Relaxed crystal structures

CsPaSe3 (Pm-3m), relaxed in r2SCAN:
{"group": "Pm-3m", "cell": {"a": 5.521}, "sites": [["Cs", "1a", 0, 0, 0], ["Pa", "1b", 0.5, 0.5, 0.5], ["Se", "3c", 0, 0.5, 0.5]]}

CsPaSe3 (R-3m), relaxed in r2SCAN+rVV10:
{"group": "R-3m", "cell": {"a": 7.757, "c": 30.804}, "sites": [["Cs", "3a", 0, 0, 0], ["Cs", "6c", 0, 0, 0.2211], ["Pa", "3b", 0, 0, 0.5], ["Pa", "6c", 0, 0, 0.3836], ["Se", "9e", 0.5, 0, 0], ["Se", "18h", 0.1744, 0.8256, 0.1087]]}
